Relaxed crystal structures

MgZn2Be2Te5 (P-3m1), relaxed in r2SCAN+rVV10:
{"group": "P-3m1", "cell": {"a": 4.112, "c": 17.544}, "sites": [["Mg", "1a", 0, 0, 0], ["Zn", "2d", "1/3", "2/3", 0.4182], ["Be", "2d", "1/3", "2/3", 0.7737], ["Te", "1b", 0, 0, 0.5], ["Te", "2d", "1/3", "2/3", 0.2723], ["Te", "2d", "1/3", "2/3", 0.9073]]}

MgZn2Be2Te5 (P21), relaxed in r2SCAN+rVV10:
{"group": "P2_1", "cell": {"a": 11.204, "b": 6.947, "c": 7.228, "beta": 108.82}, "sites": [["Mg", "2a", 0.2028, 0, 0.9376], ["Zn", "2a", 0.4068, 0.0019, 0.5406], ["Zn", "2a", -0.0052, 0.0016, 0.3292], ["Be", "2a", 0.6, -0.001, 0.1293], ["Be", "2a", 0.7905, 0.0012, 0.7208], ["Te", "2a", 0.2122, 0.399, 0.9533], ["Te", "2a", 0.3929, 0.3827, 0.5446], ["Te", "2a", 0.581, 0.3542, 0.1178], ["Te", "2a", 0.7983, 0.353, 0.7092], ["Te", "2a", 0.0201, 0.3784, 0.3355]]}

MgZn2Be2Te5 (I-42d), relaxed in r2SCAN+rVV10:
{"group": "I-42d", "cell": {"a": 6.006, "c": 59.075}, "sites": [["Zn", "4a", 0, 0, 0], ["Zn", "4b", 0, 0, 0.5], ["Mg", "8c", 0, 0, 0.1002], ["Be", "8c", 0, 0, 0.2], ["Zn", "8c", 0, 0, 0.3004], ["Be", "8c", 0, 0, 0.4007], ["Te", "8d", 0.2948, 0.25, 0.125], ["Te", "16e", 0.2354, 0.2601, 0.0261], ["Te", "16e", 0.2528, 0.7172, 0.0743]]}

CdZn2Be2Te5 (I-42d), relaxed in r2SCAN+rVV10:
{"group": "I-42d", "cell": {"a": 6.016, "c": 59.195}, "sites": [["Zn", "4a", 0, 0, 0], ["Zn", "4b", 0, 0, 0.5], ["Cd", "8c", 0, 0, 0.1002], ["Be", "8c", 0, 0, 0.2003], ["Zn", "8c", 0, 0, 0.3003], ["Be", "8c", 0, 0, 0.4009], ["Te", "8d", 0.3019, 0.25, 0.125], ["Te", "16e", 0.2353, 0.2596, 0.026], ["Te", "16e", 0.2549, 0.7141, 0.0739]]}

CdZn2Be2Te5 (C2), relaxed in r2SCAN+rVV10:
{"group": "I2", "cell": {"a": 9.508, "b": 6.004, "c": 9.367, "beta": 91.05}, "sites": [["Cd", "2a", 0, 0, 0], ["Zn", "4c", 0.4044, 0.0033, 0.1933], ["Be", "4c", 0.1954, 0.0009, 0.6031], ["Te", "4c", 0.214, 0.2853, 0.0964], ["Te", "4c", 0.6208, 0.2379, 0.288], ["Te", "2b", 0, 0.224, 0.5]]}

MgZn2Be2Te5 (C2), relaxed in r2SCAN+rVV10:
{"group": "C2", "cell": {"a": 13.249, "b": 6.017, "c": 26.707, "beta": 89.18}, "sites": [["Be", "4c", 0.152, 0, 0.0262], ["Mg", "4c", 0.449, -0.0003, 0.0746], ["Zn", "4c", 0.7518, -0.0004, 0.1249], ["Be", "4c", 0.0513, -0.0019, 0.1744], ["Be", "4c", 0.3515, -0.0012, 0.2241], ["Mg", "4c", 0.6541, 0.0018, 0.2731], ["Zn", "4c", 0.9493, -0.0015, 0.3228], ["Be", "4c", 0.2534, 0.0018, 0.3747], ["Zn", "4c", 0.5513, 0.0012, 0.4234], ["Zn", "4c", 0.8483, 0.0003, 0.4748], ["Te", "2a", 0, 0.2009, 0], ["Te", "4c", 0.2899, 0.2616, 0.0434], ["Te", "4c", 0.6056, 0.2791, 0.1008], ["Te", "4c", 0.9057, 0.2399, 0.1573], ["Te", "4c", 0.2029, 0.2126, 0.1965], ["Te", "4c", 0.4919, 0.2539, 0.2427], ["Te", "4c", 0.8071, 0.2876, 0.3005], ["Te", "4c", 0.1076, 0.2262, 0.3521], ["Te", "4c", 0.3938, 0.2404, 0.3982], ["Te", "4c", 0.7029, 0.2639, 0.4456], ["Te", "2b", 0, 0.2534, 0.5]]}

MgZn2Be2Te5 (P-4m2), relaxed in r2SCAN+rVV10:
{"group": "P-4m2", "cell": {"a": 4.194, "c": 121.345}, "sites": [["Be", "2g", 0, 0.5, 0.0111], ["Be", "2g", 0, 0.5, -0.0333], ["Be", "2g", 0, 0.5, 0.0555], ["Be", "2g", 0, 0.5, -0.0778], ["Be", "2g", 0, 0.5, 0.1], ["Be", "2g", 0, 0.5, -0.1222], ["Be", "2g", 0, 0.5, 0.1444], ["Be", "2g", 0, 0.5, -0.1667], ["Zn", "2g", 0, 0.5, 0.1906], ["Zn", "2g", 0, 0.5, -0.2163], ["Zn", "2g", 0, 0.5, 0.2421], ["Zn", "2g", 0, 0.5, -0.2678], ["Zn", "2g", 0, 0.5, 0.2935], ["Zn", "2g", 0, 0.5, -0.3193], ["Zn", "2g", 0, 0.5, 0.345], ["Zn", "2g", 0, 0.5, -0.3707], ["Mg", "2g", 0, 0.5, 0.3982], ["Mg", "2g", 0, 0.5, -0.4273], ["Mg", "2g", 0, 0.5, 0.4564], ["Mg", "2g", 0, 0.5, -0.4855], ["Te", "1a", 0, 0, 0], ["Te", "2f", 0.5, 0.5, 0.0222], ["Te", "2e", 0, 0, 0.0444], ["Te", "2f", 0.5, 0.5, 0.0667], ["Te", "2e", 0, 0, 0.0889], ["Te", "2f", 0.5, 0.5, 0.1111], ["Te", "2e", 0, 0, 0.1333], ["Te", "2f", 0.5, 0.5, 0.1555], ["Te", "2e", 0, 0, 0.1777], ["Te", "2f", 0.5, 0.5, 0.2035], ["Te", "2e", 0, 0, 0.2292], ["Te", "2f", 0.5, 0.5, 0.2549], ["Te", "2e", 0, 0, 0.2807], ["Te", "2f", 0.5, 0.5, 0.3064], ["Te", "2e", 0, 0, 0.3321], ["Te", "2f", 0.5, 0.5, 0.3579], ["Te", "2e", 0, 0, 0.3836], ["Te", "2f", 0.5, 0.5, 0.4128], ["Te", "2e", 0, 0, 0.4418], ["Te", "2f", 0.5, 0.5, 0.4709], ["Te", "1d", 0, 0, 0.5]]}

MgZn2Be2Te5 (Pna21), relaxed in r2SCAN+rVV10:
{"group": "Pna2_1", "cell": {"a": 7.27, "b": 42.282, "c": 6.926}, "sites": [["Be", "4a", 0.0789, 0.2747, 0], ["Mg", "4a", 0.5793, 0.3241, -0.0021], ["Zn", "4a", 0.0891, 0.3776, 0.001], ["Be", "4a", 0.5785, 0.4245, -0.0008], ["Be", "4a", 0.074, 0.474, -0.001], ["Mg", "4a", 0.5877, 0.5255, -0.0013], ["Zn", "4a", 0.0879, 0.5741, 0.0018], ["Be", "4a", 0.5821, 0.6242, -0.0002], ["Zn", "4a", 0.0784, 0.6741, 0.0019], ["Zn", "4a", 0.592, 0.7256, 0.0021], ["Te", "4a", 0.0757, 0.2751, 0.3547], ["Te", "4a", 0.573, 0.3273, 0.3978], ["Te", "4a", 0.101, 0.3764, 0.382], ["Te", "4a", 0.5793, 0.4205, 0.3548], ["Te", "4a", 0.0567, 0.478, 0.3548], ["Te", "4a", 0.6014, 0.5292, 0.3989], ["Te", "4a", 0.1002, 0.5724, 0.3836], ["Te", "4a", 0.5762, 0.6209, 0.3548], ["Te", "4a", 0.0569, 0.6762, 0.3806], ["Te", "4a", 0.6051, 0.7302, 0.3813]]}

MgZn2Be2Te5 (P3m1), relaxed in r2SCAN+rVV10:
{"group": "P3m1", "cell": {"a": 4.17, "c": 17.155}, "sites": [["Te", "1a", 0, 0, 0], ["Mg", "1c", "2/3", "1/3", 0.0742], ["Te", "1b", "1/3", "2/3", 0.2044], ["Zn", "1a", 0, 0, 0.2694], ["Te", "1a", 0, 0, 0.4208], ["Be", "1c", "2/3", "1/3", 0.4647], ["Te", "1c", "2/3", "1/3", 0.6057], ["Zn", "1b", "1/3", "2/3", 0.6632], ["Te", "1b", "1/3", "2/3", 0.815], ["Be", "1a", 0, 0, 0.859]]}

MgZn2Be2Te5 (Pc), relaxed in r2SCAN+rVV10:
{"group": "Pc", "cell": {"a": 17.538, "b": 8.429, "c": 7.265, "beta": 82.39}, "sites": [["Te", "2a", 0.003, 0.123, 0], ["Te", "2a", 0.9946, 0.3725, 0.5066], ["Mg", "2a", 0.0697, 0.1271, 0.6439], ["Mg", "2a", 0.063, 0.3772, 0.1511], ["Te", "2a", 0.23, 0.1129, 0.587], ["Te", "2a", 0.2232, 0.3634, 1.1094], ["Be", "2a", 0.2743, 0.1243, 0.2485], ["Zn", "2a", 0.2751, 0.3734, 0.749], ["Te", "2a", 0.415, 0.1371, 0.2089], ["Te", "2a", 0.4258, 0.3873, 0.6888], ["Zn", "2a", 0.4675, 0.1247, 0.85], ["Be", "2a", 0.4674, 0.3744, 0.3494], ["Te", "2a", 0.6184, 0.1115, 0.7897], ["Te", "2a", 0.6082, 0.3616, 0.3096], ["Be", "2a", 0.6613, 0.125, 0.4509], ["Zn", "2a", 0.6594, 0.3749, 0.9499], ["Te", "2a", 0.8022, 0.1382, 0.4116], ["Te", "2a", 0.8102, 0.3881, 0.8893], ["Zn", "2a", 0.8522, 0.1269, 0.0514], ["Be", "2a", 0.8536, 0.3776, 0.551]]}

MgZn2Be2Te5 (R3m), relaxed in r2SCAN+rVV10:
{"group": "R3m", "cell": {"a": 4.208, "c": 52.344}, "sites": [["Mg", "3a", 0, 0, 0], ["Te", "3a", 0, 0, 0.053], ["Zn", "3a", 0, 0, 0.2001], ["Te", "3a", 0, 0, 0.2501], ["Zn", "3a", 0, 0, 0.4048], ["Te", "3a", 0, 0, 0.4548], ["Be", "3a", 0, 0, 0.5976], ["Te", "3a", 0, 0, 0.6441], ["Be", "3a", 0, 0, 0.8022], ["Te", "3a", 0, 0, 0.8486]]}

MgZn2Be2Te5 (P1), relaxed in r2SCAN+rVV10:
{"group": "P1", "cell": {"a": 7.291, "b": 5.993, "c": 7.326, "alpha": 65.87, "beta": 80.59, "gamma": 65.68}, "sites": [["Mg", "1a", 0, 0, 0], ["Zn", "1a", 0.5964, 0.8068, 0.79], ["Zn", "1a", 0.2045, 0.6078, 0.5807], ["Be", "1a", 0.4046, 0.1971, 0.2005], ["Be", "1a", 0.7946, 0.4045, 0.3899], ["Te", "1a", 0.3135, 0.1706, 0.9043], ["Te", "1a", 0.8938, 0.9736, 0.6678], ["Te", "1a", 0.5129, 0.7561, 0.4745], ["Te", "1a", 0.1022, 0.5047, 0.3033], ["Te", "1a", 0.677, 0.3653, 0.113]]}

MgZn2Be2Te5 (Pc), relaxed in r2SCAN+rVV10:
{"group": "Pn", "cell": {"a": 42.275, "b": 7.263, "c": 6.937, "beta": 89.97}, "sites": [["Be", "2a", 0, 0.3298, 0], ["Zn", "2a", 0.049, 0.8294, 0.0027], ["Mg", "2a", 0.1014, 0.336, 0.0005], ["Zn", "2a", 0.1521, 0.837, 0.0004], ["Be", "2a", 0.2009, 0.3215, -0.0016], ["Be", "2a", 0.2498, 0.8292, -0.0011], ["Mg", "2a", 0.3004, 0.3359, -0.0008], ["Zn", "2a", 0.3488, 0.8381, 0.0013], ["Be", "2a", 0.3999, 0.3255, -0.0006], ["Zn", "2a", 0.4505, 0.833, 0.0022], ["Zn", "2a", 0.5001, 0.3418, 0.0018], ["Zn", "2a", 0.5515, 0.8331, 0.0008], ["Be", "2a", 0.6004, 0.3264, 0.0012], ["Be", "2a", 0.6506, 0.8314, -0.0014], ["Mg", "2a", 0.6993, 0.338, -0.0014], ["Zn", "2a", 0.7504, 0.8384, 0.0003], ["Be", "2a", 0.7995, 0.323, -0.0013], ["Be", "2a", 0.8491, 0.8302, -0.0011], ["Mg", "2a", 0.8985, 0.3393, -0.0011], ["Zn", "2a", 0.9492, 0.8291, 0.0024], ["Te", "2a", 0.0009, 0.3253, 0.3537], ["Te", "2a", 0.0522, 0.822, 0.3814], ["Te", "2a", 0.1035, 0.3477, 0.3993], ["Te", "2a", 0.1456, 0.8509, 0.3797], ["Te", "2a", 0.1981, 0.3059, 0.3541], ["Te", "2a", 0.2535, 0.8261, 0.3546], ["Te", "2a", 0.3021, 0.3495, 0.4], ["Te", "2a", 0.3451, 0.8516, 0.3816], ["Te", "2a", 0.3966, 0.3059, 0.3536], ["Te", "2a", 0.4536, 0.8298, 0.3805], ["Te", "2a", 0.4992, 0.3545, 0.3812], ["Te", "2a", 0.5463, 0.8302, 0.3791], ["Te", "2a", 0.6007, 0.3123, 0.3533], ["Te", "2a", 0.6551, 0.8291, 0.3537], ["Te", "2a", 0.7032, 0.3515, 0.3989], ["Te", "2a", 0.7467, 0.852, 0.3818], ["Te", "2a", 0.7971, 0.3089, 0.3543], ["Te", "2a", 0.8545, 0.8294, 0.3537], ["Te", "2a", 0.8994, 0.3519, 0.398], ["Te", "2a", 0.9481, 0.8237, 0.382]]}

MgZn2Be2Te5 (P2221), relaxed in r2SCAN+rVV10:
{"group": "P222_1", "cell": {"a": 5.953, "b": 29.995, "c": 5.959}, "sites": [["Mg", "2c", 0, 0.0572, 0.25], ["Mg", "2d", 0.5, 0.9402, 0.25], ["Zn", "2c", 0, 0.2616, 0.25], ["Zn", "2c", 0, 0.6434, 0.25], ["Zn", "2d", 0.5, 0.1655, 0.25], ["Zn", "2d", 0.5, 0.5478, 0.25], ["Be", "2c", 0, 0.4523, 0.25], ["Be", "2c", 0, 0.8348, 0.25], ["Be", "2d", 0.5, 0.3566, 0.25], ["Be", "2d", 0.5, 0.7394, 0.25], ["Te", "2a", 0.7432, 0, 0], ["Te", "2b", 0.2242, 0.5, 0], ["Te", "4e", 0.2334, 0.1174, 0.9909], ["Te", "4e", 0.248, 0.2133, 0.5241], ["Te", "4e", 0.2498, 0.4044, 0.4739], ["Te", "4e", 0.2766, 0.3089, 0.9993]]}
